Relaxed surfaces of DyLi3Sn4Pd8 (Pm-3m)

Miller indices refer to the conventional cell with roughly a = 6.4 Å. A slab's termination, or an adsorbate's site, needn't be the most stable one. Unless it was free, the lattice is the bulk crystal's, which may come from another functional.

A (110) slab (3 Dy, 9 Li, 24 Pd and 12 Sn atoms), relaxed in r2SCAN with the first 16 atoms held:
48
Lattice="6.4299 0 0 0 9.0932 0 0 0 26.7587" pbc="T T F"
Pd 1.644 4.547 12.217
Pd 4.786 4.547 12.217
Pd 1.644 0 12.321
Pd 4.786 0 12.321
Sn 0 2.273 12.269
Li 3.215 2.273 12.269
Sn 0 6.82 12.269
Li 3.215 6.82 12.269
Li 0 0 14.542
Sn 3.215 0 14.542
Pd 1.644 2.221 14.542
Pd 4.786 2.221 14.542
Dy 0 4.547 14.542
Sn 3.215 4.547 14.542
Pd 1.644 6.872 14.542
Pd 4.786 6.872 14.542
Sn 0 2.301 7.663
Li 3.215 2.346 7.682
Li 3.215 6.747 7.682
Sn 0 6.792 7.663
Pd 1.538 0 7.806
Pd 4.892 0 7.806
Pd 1.409 4.547 8.025
Pd 5.021 4.547 8.025
Sn 3.215 4.547 9.943
Dy 0 0 9.998
Sn 3.215 0 9.968
Pd 1.637 2.323 9.986
Pd 4.793 2.323 9.986
Pd 1.637 6.77 9.986
Pd 4.793 6.77 9.986
Li 0 4.547 10.151
Li 3.215 2.263 16.656
Li 3.215 6.831 16.656
Pd 1.615 0 16.818
Pd 4.815 0 16.818
Sn 0 2.254 16.805
Sn 0 6.839 16.805
Pd 1.672 4.547 16.893
Pd 4.758 4.547 16.893
Pd 1.782 2.266 18.801
Pd 4.648 2.266 18.801
Pd 1.782 6.827 18.801
Pd 4.648 6.827 18.801
Sn 3.215 0 19.082
Li 0 4.547 19.143
Sn 3.215 4.547 19.225
Dy 0 0 19.276

A (111) slab (3 Dy, 9 Li, 24 Pd and 12 Sn atoms), relaxed in r2SCAN with the first 16 atoms held:
48
Lattice="9.0932 0 0 4.5466 7.8749 0 0 0 25.6127" pbc="T T F"
Dy 4.547 2.625 11.382
Li 9.093 2.625 11.382
Li 6.82 6.562 11.382
Li 11.367 6.562 11.382
Pd 0 0 12.246
Pd 6.872 3.968 12.332
Pd 11.314 3.968 12.332
Pd 9.093 7.815 12.332
Sn 2.273 1.312 13.238
Sn 6.82 1.312 13.238
Sn 4.547 5.25 13.238
Sn 9.093 5.25 13.238
Pd 9.093 2.685 14.145
Pd 6.872 6.532 14.145
Pd 11.314 6.532 14.145
Pd 4.547 2.625 14.23
Dy 9.093 5.25 7.678
Li 2.248 1.298 7.821
Li 6.845 1.298 7.821
Li 4.547 5.279 7.821
Pd 4.547 2.625 8.691
Pd 9.093 2.687 8.862
Pd 6.874 6.531 8.862
Pd 11.313 6.531 8.862
Sn 0 0 9.177
Sn 4.547 0.031 9.476
Sn 2.3 3.922 9.476
Sn 6.793 3.922 9.476
Pd 2.161 1.248 10.47
Pd 6.932 1.248 10.47
Pd 9.093 5.25 10.461
Pd 4.547 5.38 10.47
Li 4.547 0.024 14.939
Li 2.294 3.926 14.939
Li 6.799 3.926 14.939
Dy 0 0 15.071
Pd 9.093 5.25 16
Pd 2.313 1.336 16.094
Pd 6.78 1.336 16.094
Pd 4.547 5.204 16.094
Sn 4.547 2.625 17.033
Sn 9.093 2.66 16.959
Sn 6.85 6.545 16.959
Sn 11.336 6.545 16.959
Pd 6.825 3.941 17.389
Pd 11.361 3.941 17.389
Pd 9.093 7.869 17.389
Pd 0 0 17.675

A (221) slab (5 Dy, 15 Li, 40 Pd and 20 Sn atoms), relaxed in r2SCAN with the first 28 atoms held:
80
Lattice="9.0932 0 0 4.5466 13.6398 0 0 0 26.1056" pbc="T T F"
Sn 2.273 3.789 11.408
Sn 6.82 3.789 11.408
Dy 4.547 10.609 11.408
Li 9.093 10.609 11.408
Pd 9.093 5.357 11.907
Pd 4.547 5.322 12.006
Pd 6.872 12.159 11.957
Pd 11.314 12.159 11.957
Sn 0 0 12.48
Sn 4.547 0 12.48
Li 2.273 6.82 12.48
Li 6.82 6.82 12.48
Pd 2.325 1.481 13.004
Pd 6.768 1.481 13.004
Pd 9.093 8.318 12.954
Pd 4.547 8.283 13.053
Li 4.547 3.031 13.552
Dy 9.093 3.031 13.552
Sn 6.82 9.851 13.552
Sn 11.367 9.851 13.552
Pd 2.325 4.581 14.1
Pd 6.768 4.581 14.1
Pd 4.547 11.384 14.149
Pd 9.093 11.419 14.051
Sn 4.547 6.062 14.623
Sn 9.093 6.062 14.623
Li 6.82 12.882 14.623
Li 11.367 12.882 14.623
Pd 2.247 0.126 8.096
Pd 6.846 0.126 8.096
Sn 9.093 1.572 8.127
Sn 4.547 1.424 8.241
Li 6.831 8.315 8.351
Li 11.355 8.315 8.351
Pd 2.297 2.793 8.947
Pd 6.796 2.793 8.947
Pd 4.547 9.95 8.856
Dy 4.547 4.573 9.055
Pd 9.093 9.922 9.095
Li 9.093 4.564 9.185
Sn 6.868 11.393 9.234
Sn 11.319 11.393 9.234
Pd 4.547 12.915 9.713
Pd 9.093 12.856 9.819
Pd 2.311 6.093 10.052
Pd 6.782 6.093 10.052
Sn 9.093 7.477 10.121
Sn 4.547 7.58 10.274
Li 2.262 0.718 10.516
Li 6.831 0.718 10.516
Pd 9.093 2.251 10.804
Pd 4.547 2.271 10.901
Pd 6.907 9.055 10.872
Pd 11.279 9.055 10.872
Pd 4.547 0.762 15.146
Pd 6.775 7.536 15.113
Pd 11.411 7.536 15.113
Pd 9.093 0.653 15.204
Li 4.547 9.131 15.539
Dy 9.093 9.089 15.669
Sn 2.238 2.335 15.762
Sn 6.856 2.335 15.762
Pd 4.547 3.704 16.044
Pd 9.093 3.872 16.182
Pd 6.77 10.67 16.32
Pd 11.416 10.67 16.32
Li 2.348 5.27 16.837
Li 6.745 5.27 16.837
Sn 9.093 12.077 16.825
Sn 4.547 12.148 16.956
Pd 6.873 13.605 16.991
Pd 11.314 13.605 16.991
Pd 4.547 7.001 17.068
Pd 9.093 6.848 17.216
Li 9.093 1.476 17.703
Dy 4.547 1.525 17.816
Sn 6.776 8.272 17.833
Sn 11.41 8.272 17.833
Pd 4.547 9.704 17.948
Pd 9.093 9.679 18.211

A (210) slab (4 Dy, 12 Li, 32 Pd and 16 Sn atoms), relaxed in r2SCAN with the first 24 atoms held:
64
Lattice="6.4299 0 0 0 14.3776 0 0 0 26.8421" pbc="T T F"
Pd 1.644 7.891 11.314
Pd 4.786 7.891 11.314
Dy 0 2.876 11.983
Sn 3.215 2.876 11.983
Sn 0 10.064 11.983
Li 3.215 10.064 11.983
Pd 1.644 5.082 12.719
Pd 4.786 5.082 12.719
Pd 1.644 12.237 12.653
Pd 4.786 12.237 12.653
Sn 0 0 13.421
Li 3.215 0 13.421
Li 0 7.189 13.421
Sn 3.215 7.189 13.421
Pd 1.644 9.296 14.123
Pd 4.786 9.296 14.123
Pd 1.644 2.14 14.189
Pd 4.786 2.14 14.189
Sn 0 4.313 14.859
Li 3.215 4.313 14.859
Dy 0 11.502 14.859
Sn 3.215 11.502 14.859
Pd 1.644 6.486 15.528
Pd 4.786 6.486 15.528
Sn 0 11.553 7.817
Li 3.215 11.567 7.774
Pd 1.795 6.297 8.729
Pd 4.635 6.297 8.729
Pd 1.434 13.572 8.729
Pd 4.995 13.572 8.729
Dy 0 8.45 8.778
Li 3.215 1.41 9.025
Sn 0 1.424 9.092
Sn 3.215 8.545 9.142
Pd 1.607 3.577 9.843
Pd 4.822 3.577 9.843
Pd 1.629 10.673 9.862
Pd 4.801 10.673 9.862
Sn 3.215 12.868 10.506
Sn 0 5.76 10.601
Li 3.215 5.677 10.73
Li 0 12.852 10.704
Pd 1.666 0.68 11.27
Pd 4.764 0.68 11.27
Pd 1.682 13.67 15.588
Pd 4.748 13.67 15.588
Li 0 1.479 16.121
Li 3.215 8.73 16.122
Sn 3.215 1.472 16.342
Sn 0 8.627 16.259
Pd 1.639 3.644 16.899
Pd 4.791 3.644 16.899
Pd 1.642 10.847 17.109
Pd 4.788 10.847 17.109
Sn 3.215 5.714 17.655
Sn 0 13.055 17.765
Li 3.215 13.084 17.94
Dy 0 5.725 17.958
Pd 1.4 0.911 18.094
Pd 5.03 0.911 18.094
Pd 1.794 7.981 18.107
Pd 4.636 7.981 18.107
Li 0 9.912 19.103
Sn 3.215 10.011 19.178

A (110) slab (2 Dy, 6 Li, 16 Pd and 8 Sn atoms), relaxed in RPBE with the first 16 atoms held:
32
Lattice="6.5517 0 0 0 9.2656 0 0 0 22.3427" pbc="T T F"
Pd 1.676 0 9.933
Pd 4.876 0 9.933
Sn 0 2.316 9.986
Li 3.276 2.316 9.986
Pd 1.676 4.633 10.04
Pd 4.876 4.633 10.04
Sn 0 6.949 9.986
Li 3.276 6.949 9.986
Dy 0 0 12.303
Sn 3.276 0 12.303
Pd 1.676 2.37 12.303
Pd 4.876 2.37 12.303
Li 0 4.633 12.303
Sn 3.276 4.633 12.303
Pd 1.676 6.896 12.303
Pd 4.876 6.896 12.303
Sn 3.276 0 7.542
Dy 0 4.633 7.524
Li 0 0 7.666
Sn 3.276 4.633 7.703
Pd 1.787 2.318 7.907
Pd 4.765 2.318 7.907
Pd 1.787 6.947 7.907
Pd 4.765 6.947 7.907
Pd 1.485 4.633 14.352
Pd 5.067 4.633 14.352
Pd 1.567 0 14.543
Pd 4.984 0 14.543
Li 3.276 2.352 14.583
Li 3.276 6.913 14.583
Sn 0 2.36 14.675
Sn 0 6.906 14.675

A (110) slab with O added as an adsorbate (2 Dy, 6 Li, 1 O, 16 Pd and 8 Sn atoms), relaxed in RPBE with the first 16 atoms held:
33
Lattice="6.5517 0 0 0 9.2656 0 0 0 22.3427" pbc="T T F"
Sn 0 2.36 6.418
Sn 0 6.906 6.418
Pd 1.567 0 6.55
Pd 4.984 0 6.55
Li 3.276 2.352 6.509
Li 3.276 6.913 6.509
Pd 1.485 4.633 6.741
Pd 5.067 4.633 6.741
Dy 0 0 8.79
Sn 3.276 0 8.79
Pd 1.676 2.37 8.79
Pd 4.876 2.37 8.79
Li 0 4.633 8.79
Sn 3.276 4.633 8.79
Pd 1.676 6.896 8.79
Pd 4.876 6.896 8.79
Li 3.276 6.92 10.917
Li 3.276 2.289 10.987
Sn 0 2.319 11.136
Pd 1.621 4.602 11.131
Pd 4.931 4.602 11.131
Sn 0 6.887 11.061
Pd 1.653 9.222 11.198
Pd 4.898 9.222 11.198
Pd 1.936 6.915 13.127
Pd 4.616 6.915 13.127
Pd 1.776 2.245 13.171
Pd 4.775 2.245 13.171
Sn 3.276 4.514 13.395
Sn 3.276 0.002 13.527
Dy 0 4.791 13.806
Li 0 8.677 13.872
O 0 6.804 14.314

A (110) slab with O added as an adsorbate (2 Dy, 6 Li, 1 O, 16 Pd and 8 Sn atoms), relaxed in RPBE with the first 16 atoms held:
33
Lattice="6.5517 0 0 0 9.2656 0 0 0 22.3427" pbc="T T F"
Sn 0 2.36 6.418
Sn 0 6.906 6.418
Pd 1.567 0 6.55
Pd 4.984 0 6.55
Li 3.276 2.352 6.509
Li 3.276 6.913 6.509
Pd 1.485 4.633 6.741
Pd 5.067 4.633 6.741
Dy 0 0 8.79
Sn 3.276 0 8.79
Pd 1.676 2.37 8.79
Pd 4.876 2.37 8.79
Li 0 4.633 8.79
Sn 3.276 4.633 8.79
Pd 1.676 6.896 8.79
Pd 4.876 6.896 8.79
Li 3.255 6.947 10.939
Li 3.319 2.323 10.978
Sn 6.536 2.357 11.095
Pd 1.652 4.611 11.074
Sn 0.008 6.906 11.111
Pd 1.702 0.017 11.165
Pd 4.846 0.025 11.171
Pd 4.885 4.64 11.158
Pd 1.84 2.303 13.088
Pd 1.81 6.946 13.147
Pd 4.703 6.955 13.065
Pd 4.817 2.106 13.174
Li 0.011 9.184 13.407
Sn 3.283 4.612 13.498
Sn 3.243 9.217 13.576
Dy 6.539 4.59 13.763
O 4.865 3.83 14.72

A (110) slab with O added as an adsorbate (2 Dy, 6 Li, 1 O, 16 Pd and 8 Sn atoms), relaxed in RPBE with the first 16 atoms held:
33
Lattice="6.5517 0 0 0 9.2656 0 0 0 22.3427" pbc="T T F"
Sn 0 2.36 6.418
Sn 0 6.906 6.418
Pd 1.567 0 6.55
Pd 4.984 0 6.55
Li 3.276 2.352 6.509
Li 3.276 6.913 6.509
Pd 1.485 4.633 6.741
Pd 5.067 4.633 6.741
Dy 0 0 8.79
Sn 3.276 0 8.79
Pd 1.676 2.37 8.79
Pd 4.876 2.37 8.79
Li 0 4.633 8.79
Sn 3.276 4.633 8.79
Pd 1.676 6.896 8.79
Pd 4.876 6.896 8.79
Li 3.266 2.314 10.936
Li 3.266 6.952 10.936
Pd 4.852 0 11.116
Sn 0 2.382 11.106
Pd 1.674 4.633 11.076
Sn 0 6.883 11.106
Pd 1.686 0 11.166
Pd 4.867 4.633 11.217
Pd 4.707 2.214 13.044
Pd 4.707 7.052 13.044
Pd 1.837 2.332 13.118
Pd 1.837 6.934 13.118
Li 6.544 0 13.387
Sn 3.225 0 13.581
Sn 3.324 4.633 13.613
Dy 6.54 4.633 13.835
O 4.874 4.633 15.015

A (110) slab (2 Dy, 6 Li, 16 Pd and 8 Sn atoms), relaxed in RPBE with the first 16 atoms held:
32
Lattice="6.5517 0 0 0 9.2656 0 0 0 22.3427" pbc="T T F"
Sn 0 2.36 6.418
Sn 0 6.906 6.418
Pd 1.567 0 6.55
Pd 4.984 0 6.55
Li 3.276 2.352 6.509
Li 3.276 6.913 6.509
Pd 1.485 4.633 6.741
Pd 5.067 4.633 6.741
Dy 0 0 8.79
Sn 3.276 0 8.79
Pd 1.676 2.37 8.79
Pd 4.876 2.37 8.79
Li 0 4.633 8.79
Sn 3.276 4.633 8.79
Pd 1.676 6.896 8.79
Pd 4.876 6.896 8.79
Li 3.276 2.311 10.975
Li 3.276 6.916 10.968
Sn 0 2.314 11.114
Pd 1.636 4.614 11.13
Pd 4.915 4.614 11.13
Sn 0 6.919 11.11
Pd 1.713 9.246 11.202
Pd 4.839 9.246 11.202
Pd 1.807 2.293 13.162
Pd 4.744 2.293 13.162
Pd 1.812 6.922 13.157
Pd 4.74 6.922 13.157
Sn 3.276 4.605 13.426
Li 0 9.229 13.416
Dy 0 4.614 13.602
Sn 3.276 9.241 13.603

A (110) slab with CO added as an adsorbate (1 C, 2 Dy, 6 Li, 1 O, 16 Pd and 8 Sn atoms), relaxed in RPBE with the first 16 atoms held:
34
Lattice="6.5517 0 0 0 9.2656 0 0 0 22.3427" pbc="T T F"
Sn 3.276 0 6.292
Dy 0 4.633 6.274
Li 0 0 6.416
Sn 3.276 4.633 6.453
Pd 1.787 2.318 6.657
Pd 4.765 2.318 6.657
Pd 1.787 6.947 6.657
Pd 4.765 6.947 6.657
Pd 1.676 0 8.683
Pd 4.876 0 8.683
Sn 0 2.316 8.736
Li 3.276 2.316 8.736
Sn 0 6.949 8.736
Li 3.276 6.949 8.736
Pd 1.676 4.633 8.79
Pd 4.876 4.633 8.79
Li 0.006 4.633 10.903
Pd 4.875 2.37 11.047
Pd 4.875 6.897 11.047
Sn 3.268 0 11.063
Dy 6.548 0.001 11.071
Pd 1.669 2.341 11.107
Sn 3.259 4.633 11.103
Pd 1.669 6.926 11.107
Pd 1.43 4.634 13.079
Pd 5.097 4.633 13.058
Pd 4.986 0.001 13.313
Sn 6.535 2.344 13.411
Li 3.28 2.372 13.382
Li 3.279 6.897 13.382
Sn 6.535 6.923 13.411
Pd 1.755 0.001 13.54
C 2.572 9.263 15.305
O 2.864 9.26 16.427

A (110) slab with CO added as an adsorbate (1 C, 2 Dy, 6 Li, 1 O, 16 Pd and 8 Sn atoms), relaxed in RPBE with the first 16 atoms held:
34
Lattice="6.5517 0 0 0 9.2656 0 0 0 22.3427" pbc="T T F"
Sn 3.276 0 6.292
Dy 0 4.633 6.274
Li 0 0 6.416
Sn 3.276 4.633 6.453
Pd 1.787 2.318 6.657
Pd 4.765 2.318 6.657
Pd 1.787 6.947 6.657
Pd 4.765 6.947 6.657
Pd 1.676 0 8.683
Pd 4.876 0 8.683
Sn 0 2.316 8.736
Li 3.276 2.316 8.736
Sn 0 6.949 8.736
Li 3.276 6.949 8.736
Pd 1.676 4.633 8.79
Pd 4.876 4.633 8.79
Pd 1.651 2.415 11.05
Pd 4.901 2.415 11.05
Sn 3.276 4.633 11.042
Pd 1.651 6.851 11.05
Pd 4.901 6.851 11.05
Dy 0 0 11.058
Sn 3.276 0 11.13
Li 0 4.633 11.066
Pd 1.509 0 13.31
Pd 5.042 0 13.31
Pd 1.778 4.633 13.349
Pd 4.774 4.633 13.349
Li 3.276 2.232 13.369
Sn 0 2.436 13.386
Sn 0 6.83 13.386
Li 3.276 7.033 13.369
C 3.276 4.633 14.796
O 3.276 4.633 15.974

A (110) slab with CO added as an adsorbate (1 C, 2 Dy, 6 Li, 1 O, 16 Pd and 8 Sn atoms), relaxed in RPBE with the first 16 atoms held:
34
Lattice="6.5517 0 0 0 9.2656 0 0 0 22.3427" pbc="T T F"
Sn 0 2.36 6.418
Sn 0 6.906 6.418
Pd 1.567 0 6.55
Pd 4.984 0 6.55
Li 3.276 2.352 6.509
Li 3.276 6.913 6.509
Pd 1.485 4.633 6.741
Pd 5.067 4.633 6.741
Dy 0 0 8.79
Sn 3.276 0 8.79
Pd 1.676 2.37 8.79
Pd 4.876 2.37 8.79
Li 0 4.633 8.79
Sn 3.276 4.633 8.79
Pd 1.676 6.896 8.79
Pd 4.876 6.896 8.79
Li 3.276 6.929 10.912
Li 3.276 2.313 11.13
Sn 0 2.351 11.064
Sn 0 6.931 11.101
Pd 1.694 0.037 11.202
Pd 4.858 0.037 11.202
Pd 1.64 4.594 11.154
Pd 4.911 4.594 11.154
Pd 1.875 6.928 13.102
Pd 4.677 6.928 13.102
Pd 1.485 2.228 13.445
Pd 5.067 2.228 13.445
Sn 3.276 4.485 13.433
Li 0 9.058 13.453
Sn 3.276 0.042 13.556
Dy 0 4.85 13.652
C 0 2.13 14.895
O 0 1.99 16.072

A (110) slab (2 Dy, 6 Li, 16 Pd and 8 Sn atoms), relaxed in RPBE with the first 16 atoms held:
32
Lattice="6.5517 0 0 0 9.2656 0 0 0 22.3427" pbc="T T F"
Sn 3.276 0 6.292
Dy 0 4.633 6.274
Li 0 0 6.416
Sn 3.276 4.633 6.453
Pd 1.787 2.318 6.657
Pd 4.765 2.318 6.657
Pd 1.787 6.947 6.657
Pd 4.765 6.947 6.657
Pd 1.676 0 8.683
Pd 4.876 0 8.683
Sn 0 2.316 8.736
Li 3.276 2.316 8.736
Sn 0 6.949 8.736
Li 3.276 6.949 8.736
Pd 1.676 4.633 8.79
Pd 4.876 4.633 8.79
Li 0 4.633 10.918
Dy 0 0 11.065
Sn 3.276 0 11.11
Pd 1.659 2.377 11.055
Pd 4.893 2.377 11.055
Sn 3.276 4.633 11.112
Pd 1.659 6.889 11.055
Pd 4.893 6.889 11.055
Pd 1.449 4.633 13.086
Pd 5.103 4.633 13.086
Pd 1.555 0 13.318
Pd 4.997 0 13.318
Li 3.276 2.352 13.346
Li 3.276 6.913 13.346
Sn 0 2.353 13.438
Sn 0 6.913 13.438
